Relaxed surfaces of SbGaS4 (I-4)

Miller indices refer to the conventional cell with roughly a = 5.7 Å, c = 9.7 Å. A slab's termination, or an adsorbate's site, needn't be the most stable one. Unless it was free, the lattice is the bulk crystal's, which may come from another functional.

A (121) slab (10 Ga, 40 S and 10 Sb atoms), relaxed in r2SCAN+rVV10 with the first 22 atoms held:
60
Lattice="10.0587 0 0 -1.4433 12.4407 0 0 0 26.3387" pbc="T T F"
S 1.726 4.281 11.359
S 1.004 10.501 11.359
S 5.281 5.424 11.963
S 4.56 11.644 11.963
Ga 5.029 1.245 12.255
Ga 4.308 7.466 12.255
S 9.466 0.173 12.571
S 8.744 6.393 12.571
Sb 8.519 2.312 12.858
Sb 7.797 8.532 12.858
S 2.923 1.324 13.126
S 2.201 7.544 13.126
S 6.346 2.327 13.771
S 5.624 8.547 13.771
S -0.157 3.469 14.375
S -0.879 9.69 14.375
Ga 8.928 5.511 14.667
Ga 8.206 11.732 14.667
S 3.306 4.439 14.983
S 2.584 10.659 14.983
Sb 3.08 0.357 15.27
Sb 2.358 6.578 15.27
S 6.545 2.351 6.879
Sb -0.615 6.339 7.647
S 0.304 4.101 7.728
S -0.647 10.425 7.784
Sb 9.915 0.232 7.863
Ga 6.161 4.231 7.938
S 3.944 4.857 8.157
S 3.089 11.68 8.301
Ga 6.237 0.777 8.446
S 7.195 5.997 8.662
S 6.556 12.277 9.366
S 1.305 1.151 9.579
S 0.49 7.331 9.56
Ga 0.406 3.195 9.775
Ga -0.33 9.432 9.776
S 4.827 2.143 10.21
S 4.143 8.402 10.154
Sb 3.846 4.341 10.433
Sb 3.157 10.55 10.409
S 8.385 3.415 10.779
S 7.627 9.521 10.753
S 6.242 11.899 15.733
S 6.973 5.644 15.808
S 0.932 0.358 16.179
S 0.188 6.617 16.16
S 4.328 1.533 16.91
S 3.583 7.713 16.944
Sb 6.34 9.867 17.021
Ga 3.47 3.658 17.142
Sb 7.023 3.652 17.073
Ga 2.88 9.89 17.115
S -0.011 3.177 17.886
S -0.477 9.542 18.003
S 1.58 4.22 18.426
S 5.192 4.384 18.467
S 4.545 10.611 18.46
S 1.207 10.466 18.621
S 8.081 10.718 18.704

A (110) slab (8 Ga, 32 S and 8 Sb atoms), relaxed in r2SCAN+rVV10:
48
Lattice="7.8717 0 0 0 9.7412 0 0 0 30.0642" pbc="T T F"
S 4.819 8.614 7.101
S 0.684 7.739 7.835
Ga 6.362 7.354 8.074
S 2.239 1.454 8.431
S 5.756 5.37 8.699
Sb 4.05 0.247 8.945
Sb 7.866 4.144 8.892
S 1.612 6.275 8.973
S 6.138 1.393 9.282
S 4.031 8.487 10.827
Ga 2.003 7.492 11.016
S 0.062 8.666 11.034
S 3.919 3.595 11.127
Ga 5.964 2.535 11.242
S 7.839 3.793 11.252
S 1.954 6.27 12.931
Sb 3.927 4.97 13.034
Sb 0.005 0.06 13.111
S 2.019 1.276 13.101
S 5.863 1.275 13.138
S 5.904 6.253 13.051
Ga 1.991 2.501 15.022
S 0.008 3.63 14.987
S 3.912 3.728 15.038
Ga 5.881 7.372 15.043
S 3.96 8.599 15.026
S 7.864 8.501 15.078
S 2.009 6.146 16.926
Sb 3.945 0.099 17.03
S 1.968 1.382 17.013
Sb 7.866 4.931 16.953
S 5.853 6.146 16.963
S 5.918 1.399 17.133
Ga 1.907 7.406 18.822
S 0.033 8.663 18.812
S 3.953 8.466 18.937
Ga 5.868 2.622 19.048
S 7.81 3.795 19.03
S 3.841 3.616 19.237
S 1.734 6.264 20.782
S 6.26 1.404 21.091
Sb 3.821 5.118 21.119
Sb 0.006 9.014 21.172
S 2.115 0.499 21.365
S 5.633 6.324 21.633
Ga 1.51 2.483 21.99
S 7.188 2.868 22.229
S 3.053 3.744 22.963

A (121) slab (5 Ga, 20 S and 5 Sb atoms), relaxed in r2SCAN+rVV10 with the first 10 atoms held:
30
Lattice="6.2621 0 0 1.1592 9.9916 0 0 0 25.7346" pbc="T T F"
S 3.97 8.683 10.714
S 2.208 2.208 11.359
S 1.483 5.871 11.963
Ga 5.605 5.139 12.255
S 7.181 9.423 12.571
Sb 4.948 8.728 12.858
S 5.284 3.056 13.126
S 4.682 6.572 13.771
S 2.798 0.244 14.375
Ga 1.816 9.503 14.667
S 3.729 8.516 7.133
Sb 6.801 9.854 7.6
S 1.914 0.394 7.764
S 2.173 4.919 7.924
Ga 2.355 7.074 8.24
S 5.007 1.618 9.098
S 6.924 8.06 9.206
Ga 3.092 0.772 9.91
S 4.743 5.146 10.174
Sb 2.49 4.399 10.382
S 2.186 3.798 15.089
Sb 6.213 3.101 15.318
S 1.5 7.547 15.726
S 5.906 0.923 16.125
S 5.155 4.475 16.919
Sb 3.409 7.506 17.157
Ga 2.935 3.872 17.273
S 2.963 0.329 17.794
S 2.22 2.054 18.531
S 2.468 5.735 18.527

A (121) slab (5 Ga, 20 S and 5 Sb atoms), relaxed in r2SCAN+rVV10 with the first 10 atoms held:
30
Lattice="6.2621 0 0 1.1592 9.9916 0 0 0 25.7346" pbc="T T F"
S 3.97 8.683 10.714
S 2.208 2.208 11.359
S 1.483 5.871 11.963
Ga 5.605 5.139 12.255
S 7.181 9.423 12.571
Sb 4.948 8.728 12.858
S 5.284 3.056 13.126
S 4.682 6.572 13.771
S 2.798 0.244 14.375
Ga 1.816 9.503 14.667
S 3.736 8.545 7.106
Sb 6.816 9.877 7.605
S 1.926 0.417 7.76
S 2.23 4.936 7.858
Ga 2.358 7.084 8.183
S 5.019 1.619 9.124
S 6.942 8.062 9.186
Ga 3.091 0.776 9.912
S 4.738 5.137 10.179
Sb 2.473 4.402 10.357
S 2.188 3.807 15.1
Sb 6.213 3.103 15.313
S 1.487 7.557 15.748
S 5.92 0.928 16.134
S 5.164 4.473 16.925
Sb 3.402 7.512 17.165
Ga 2.94 3.886 17.276
S 2.966 0.352 17.84
S 2.483 5.743 18.543
S 2.227 2.078 18.56

A (103) slab (5 Ga, 20 S and 5 Sb atoms), relaxed in r2SCAN+rVV10 with the first 13 atoms held:
30
Lattice="5.5661 0 0 -2.7831 9.666 0 0 0 29.3031" pbc="T T F"
S 4.196 4.288 11.743
Ga 0 6.085 12.048
S -1.399 7.858 12.368
Sb 2.783 0.05 12.749
S 1.37 1.896 13.138
S 1.399 5.491 13.749
S 1.413 9.146 14.547
Ga 0 1.277 14.853
S 4.167 3.05 15.173
Sb 0 4.908 15.554
S -1.413 6.754 15.942
S 1.399 0.684 16.554
S 1.413 4.338 17.352
S 4.246 1.794 7.784
Sb 1.906 9.223 8.656
S -1.273 9.233 8.791
Ga 2.403 1.635 9.077
S 1.276 3.407 9.645
Sb 3.085 5.039 9.715
S 1.485 6.751 10.491
S 4.02 0.928 10.849
Ga 2.876 6.076 17.679
S 3.737 1.792 18.33
Sb -0.026 0.28 18.386
S 1.59 7.865 18.395
S -1.406 5.456 19.528
Ga 4.094 3.088 20.112
S 1.226 1.126 20.349
S 2.641 4.608 20.783
S -0.188 1.96 21.565

A (112) slab (10 Ga, 40 S and 10 Sb atoms), relaxed in r2SCAN+rVV10 with the first 24 atoms held:
60
Lattice="6.2621 0 0 0 15.7433 0 0 0 29.5863" pbc="T T F"
S 4.125 1.948 13.263
S 1.075 3.946 13.315
S 4.112 5.924 13.278
S 1.049 7.862 13.346
S 4.125 9.819 13.263
S 1.075 11.818 13.315
S 4.112 13.796 13.278
S 1.049 15.733 13.346
Sb 5.103 3.936 14.066
Ga 1.972 5.904 14.066
Sb 5.103 11.808 14.066
Ga 1.972 13.775 14.066
S 1.639 1.988 16.339
S 1.651 5.883 16.324
S 1.639 9.86 16.339
S 1.651 13.755 16.324
S 4.863 0.01 16.376
S 4.837 3.926 16.408
S 4.863 7.882 16.376
S 4.837 11.797 16.408
Sb 2.629 0 17.127
Ga 5.76 1.968 17.127
Sb 2.629 7.872 17.127
Ga 5.76 9.84 17.127
S 2.726 1.457 6.572
S 1.038 0.526 7.098
S 5.72 3.843 7.087
S 0.619 12.221 7.063
S 2.53 5.558 7.298
S 3.825 14.053 7.257
S 0.078 7.793 7.485
Sb 4.556 11.807 7.662
Ga 1.64 14.102 7.848
Sb 3.516 3.504 7.958
Ga 0.441 5.569 8.2
S 6.194 8.85 9.185
S 4.272 8.308 9.927
S 0.808 13.864 10.002
S 4.334 12.159 10.175
S 3.77 0.088 10.28
S 0.526 2.098 10.324
S 3.596 3.879 10.302
S 0.24 5.545 10.455
Sb 1.526 0.075 11.027
Sb 1.57 7.432 10.989
Ga 4.632 2.014 11.052
Ga 4.148 10.234 11.07
S 5.636 13.548 19.062
S 5.434 5.697 19.338
S 5.427 9.728 19.35
S 5.468 1.822 19.354
S 2.265 7.568 19.45
Ga 3.253 5.552 19.544
S 2.341 15.513 19.483
S 2.356 11.558 19.604
Ga 3.561 13.677 19.759
S 2.302 3.652 19.966
Sb 6.212 11.68 20.518
Sb 6.164 3.742 20.621
S 3.191 12.229 21.448

A (100) slab (10 Ga, 40 S and 10 Sb atoms), relaxed in r2SCAN+rVV10:
60
Lattice="9.7412 0 0 0 11.1322 0 0 0 28.2384" pbc="T T F"
S 8.214 4.218 7.109
S 1.208 6.845 7.135
S 1.157 1.528 7.244
S 3.059 9.923 8.108
Sb 9.409 10.98 8.167
Sb 9.548 5.392 8.437
Ga 2.463 7.863 8.631
Ga 1.927 2.45 9.087
S 1.537 9.942 9.57
S 3.772 1.435 9.837
S 8.62 1.32 9.904
S 6.207 9.779 9.909
S 6.262 4.165 9.963
S 1.377 4.357 9.994
S 8.592 6.952 9.972
S 3.711 6.727 10.085
Ga 7.404 0.032 11.295
Ga 7.401 5.598 11.34
Sb 4.966 8.337 11.311
Sb 4.954 2.818 11.377
S 8.598 9.72 12.616
S 6.191 1.335 12.732
S 1.33 1.431 12.697
S 6.222 6.959 12.747
S 3.649 9.729 12.682
S 3.65 4.195 12.77
S 8.517 4.194 12.765
S 1.348 6.958 12.755
Ga 2.478 2.783 14.119
Ga 2.528 8.349 14.119
Sb 0.064 11.121 14.073
Sb 0.064 5.578 14.165
S 3.65 1.371 15.468
S 8.517 1.372 15.474
S 1.33 4.135 15.541
S 6.191 4.231 15.506
S 1.348 9.74 15.484
S 6.222 9.739 15.492
S 3.649 6.97 15.556
S 8.598 6.978 15.623
Sb 4.954 2.748 16.862
Ga 7.404 5.534 16.943
Sb 4.966 8.361 16.928
Ga 7.401 11.1 16.898
S 1.377 1.209 18.245
S 3.711 9.971 18.154
S 6.262 1.401 18.275
S 8.62 4.246 18.334
S 6.207 6.92 18.329
S 8.592 9.746 18.267
S 3.772 4.131 18.402
S 1.537 6.757 18.668
Ga 1.927 3.116 19.151
Ga 2.463 8.835 19.608
Sb 9.548 0.174 19.801
Sb 9.409 5.718 20.072
S 3.059 6.775 20.131
S 1.157 4.038 20.995
S 8.214 1.348 21.129
S 1.208 9.853 21.103

A (114) slab (6 Ga, 24 S and 6 Sb atoms), relaxed in r2SCAN+rVV10 with the first 12 atoms held:
36
Lattice="7.8717 0 0 3.9358 9.2567 0 0 0 25.6701" pbc="T T F"
Sb 3.936 2.563 11.282
S 3.926 4.919 11.312
S 7.882 4.885 11.333
Ga 9.84 5.518 12.317
S 5.924 7.815 12.271
S 9.819 7.798 12.282
S 3.946 1.538 13.404
S 7.862 1.573 13.383
Sb 3.936 8.472 13.353
S 1.988 4.468 14.342
Ga 5.904 2.171 14.388
S 5.883 4.451 14.353
S 7.157 2.624 6.879
S 3.242 3.72 7.505
Sb 1.048 1.209 7.653
S 2.475 5.575 7.756
S 6.053 5.685 8.22
Ga 5.523 3.496 8.299
S 4.013 8.681 8.945
Sb 8.185 5.923 9.222
S 8.005 8.31 9.278
S 5.822 2.043 10.003
S 1.86 1.758 10.239
Ga 5.912 8.649 10.207
S 3.881 7.302 15.335
Sb 7.866 5.127 15.475
S 7.734 7.454 15.644
S 2.088 1.018 16.331
S 5.984 0.979 16.271
Ga 5.663 8.049 16.557
S 8.316 4.16 17.603
Sb 4.057 1.212 17.741
S 4.383 3.644 17.815
Ga 2.591 4.864 17.791
S 3.017 6.965 18.377
S 5.094 7.015 18.507

A (211) slab (5 Ga, 20 S and 5 Sb atoms), relaxed in r2SCAN+rVV10 with the first 11 atoms held:
30
Lattice="6.2621 0 0 -1.1592 9.9916 0 0 0 26.0648" pbc="T T F"
S 2.895 9.106 11.032
Ga 4.446 4.852 11.361
S 2.305 5.568 11.69
Sb 3.788 1.263 11.963
S 1.554 1.95 12.269
S -0.181 8.412 12.864
S 5.368 4.742 13.443
Ga 0.657 0.488 13.772
S 4.779 1.204 14.101
Sb 5.103 6.891 14.375
S 2.869 7.577 14.68
S 4.168 0.809 7.51
Sb 0.293 1.186 7.539
S 2.315 7.165 8.062
S 1.496 3.562 8.262
Ga 2.044 9.281 8.921
S -0.201 9.677 9.227
Sb 1.316 5.541 9.501
S 5.36 6.288 9.867
S 4.799 2.783 10.49
S 1.627 0.461 15.862
S 2.396 4.265 15.862
Ga 1.992 6.513 16.473
S -0.272 6.795 16.56
Sb 1.264 2.517 16.958
S 5.273 2.964 17.519
S 3.942 9.035 17.794
Ga 4.159 1.022 17.921
S 2.634 7.562 18.423
S 2.339 1.814 18.978

A (110) slab (16 Ga, 64 S and 16 Sb atoms), relaxed in r2SCAN+rVV10 with the first 36 atoms held:
96
Lattice="9.7412 0 0 0 15.7433 0 0 0 30.0642" pbc="T T F"
Sb 4.871 0 13.064
S 1.265 1.948 13.074
S 6.136 1.988 13.054
Sb 0 3.936 13.064
S 1.265 5.924 13.054
S 6.136 5.883 13.074
Sb 4.871 7.872 13.064
S 1.265 9.819 13.074
S 6.136 9.86 13.054
Sb 0 11.808 13.064
S 1.265 13.796 13.054
S 6.136 13.755 13.074
Ga 2.435 1.968 15.032
S 3.605 3.926 15.012
Ga 7.306 5.904 15.032
S 8.476 7.862 15.012
Ga 2.435 9.84 15.032
S 3.605 11.797 15.012
Ga 7.306 13.775 15.032
S 8.476 15.733 15.012
S 3.605 0.01 15.052
S 8.476 3.946 15.052
S 3.605 7.882 15.052
S 8.476 11.818 15.052
Sb 0 0 17
S 6.136 1.948 17.01
S 1.265 1.988 16.99
Sb 4.871 3.936 17
S 1.265 5.883 17.01
S 6.136 5.924 16.99
Sb 0 7.872 17
S 6.136 9.819 17.01
S 1.265 9.86 16.99
Sb 4.871 11.808 17
S 1.265 13.755 17.01
S 6.136 13.796 16.99
S 1.779 10.182 6.447
S 8.667 7.979 7.049
S 8.718 15.592 7.403
S 3.113 3.81 7.46
S 5.686 6.179 8.1
S 2.476 9.137 8.135
Sb 0.071 9.813 8.149
S 5.483 13.752 8.227
S 1.495 3.894 8.687
Ga 7.323 7.628 8.806
Sb 4.27 11.516 8.798
Ga 7.241 14.789 8.842
S 6.324 2.256 8.991
Sb 4.907 4.171 9.109
S 6.23 9.936 9.078
S 1.195 5.866 9.182
S 1.287 13.73 9.239
Sb 0.478 0.25 9.276
S 8.386 7.875 10.743
S 8.21 15.554 10.839
S 8.564 3.768 11.014
Ga 7.229 1.927 11.072
Ga 2.433 5.9 11.082
S 3.604 7.866 11.07
Ga 7.271 9.789 11.106
S 3.796 11.764 11.139
S 8.461 11.759 11.087
Ga 2.538 13.626 11.124
S 3.657 15.663 11.06
S 3.852 4.091 11.196
S 8.723 3.782 18.866
Ga 7.408 9.99 18.94
S 8.668 11.85 18.924
S 8.475 0.007 18.994
Ga 7.305 1.973 18.983
Ga 2.359 5.944 18.992
S 8.526 7.952 19.003
S 3.591 11.857 18.978
Ga 2.399 13.825 18.959
S 3.694 4.103 19.05
S 3.339 8.062 19.225
S 3.514 15.738 19.321
Sb 5.35 7.625 20.789
S 6.159 9.889 20.825
S 6.071 2.005 20.885
Sb 0.036 3.701 20.954
S 1.353 13.679 20.986
S 1.454 5.616 21.073
Ga 2.369 8.826 21.221
Ga 2.452 0.246 21.259
Sb 9.137 12.098 21.267
S 6.366 3.979 21.373
S 0.61 9.86 21.84
Sb 4.932 13.791 21.927
S 7.338 14.468 21.907
S 0.814 1.694 21.966
S 7.982 4.069 22.601
S 3.847 8.026 22.661
S 3.796 15.638 23.015
S 6.656 13.446 23.616
